Relaxed crystal structures

LiMgN (F-43m), relaxed in r2SCAN:
{"group": "F-43m", "cell": {"a": 4.959}, "sites": [["Li", "4b", 0.5, 0.5, 0.5], ["Mg", "4a", 0, 0, 0], ["N", "4c", 0.25, 0.25, 0.25]]}

LiCdAs (F-43m), relaxed in r2SCAN:
{"group": "F-43m", "cell": {"a": 6.278}, "sites": [["Li", "4b", 0.5, 0.5, 0.5], ["Cd", "4a", 0, 0, 0], ["As", "4c", 0.25, 0.25, 0.25]]}

Li4Mg3CdAs4 (P-43m), relaxed in r2SCAN:
{"group": "P-43m", "cell": {"a": 6.191}, "sites": [["Li", "1b", 0.5, 0.5, 0.5], ["Li", "3d", 0.5, 0, 0], ["Cd", "1a", 0, 0, 0], ["Mg", "3c", 0, 0.5, 0.5], ["As", "4e", 0.2542, 0.2542, 0.2542]]}

Li4Mg3HgAs4 (P-43m), relaxed in r2SCAN:
{"group": "P-43m", "cell": {"a": 6.198}, "sites": [["Li", "1b", 0.5, 0.5, 0.5], ["Li", "3d", 0.5, 0, 0], ["Hg", "1a", 0, 0, 0], ["Mg", "3c", 0, 0.5, 0.5], ["As", "4e", 0.2557, 0.2557, 0.2557]]}

Li5Mg4SiAs3 (P-43m), relaxed in r2SCAN:
{"group": "P-43m", "cell": {"a": 6.239}, "sites": [["Si", "1a", 0, 0, 0], ["As", "3c", 0, 0.5, 0.5], ["Li", "1b", 0.5, 0.5, 0.5], ["Mg", "4e", 0.2359, 0.2359, 0.2359], ["Li", "4e", 0.7605, 0.7605, 0.7605]]}

Li5Mg4SiAs3 (P-42m), relaxed in r2SCAN:
{"group": "P-42m", "cell": {"a": 6.233, "c": 6.22}, "sites": [["Si", "1a", 0, 0, 0], ["As", "1d", 0.5, 0.5, 0], ["As", "2f", 0.5, 0, 0.5], ["Li", "1c", 0, 0, 0.5], ["Mg", "4n", 0.2548, 0.2548, 0.2333], ["Li", "4n", 0.7455, 0.7455, 0.7587]]}

Li4Mg3HgAs4 (P-43m), relaxed in PBEsol:
{"group": "P-43m", "cell": {"a": 6.177}, "sites": [["Li", "1b", 0.5, 0.5, 0.5], ["Li", "3d", 0.5, 0, 0], ["Hg", "1a", 0, 0, 0], ["Mg", "3c", 0, 0.5, 0.5], ["As", "4e", 0.2549, 0.2549, 0.2549]]}

LiMgAs (F-43m), relaxed in PBEsol:
{"group": "F-43m", "cell": {"a": 6.15}, "sites": [["Li", "4b", 0.5, 0.5, 0.5], ["Mg", "4a", 0, 0, 0], ["As", "4c", 0.25, 0.25, 0.25]]}
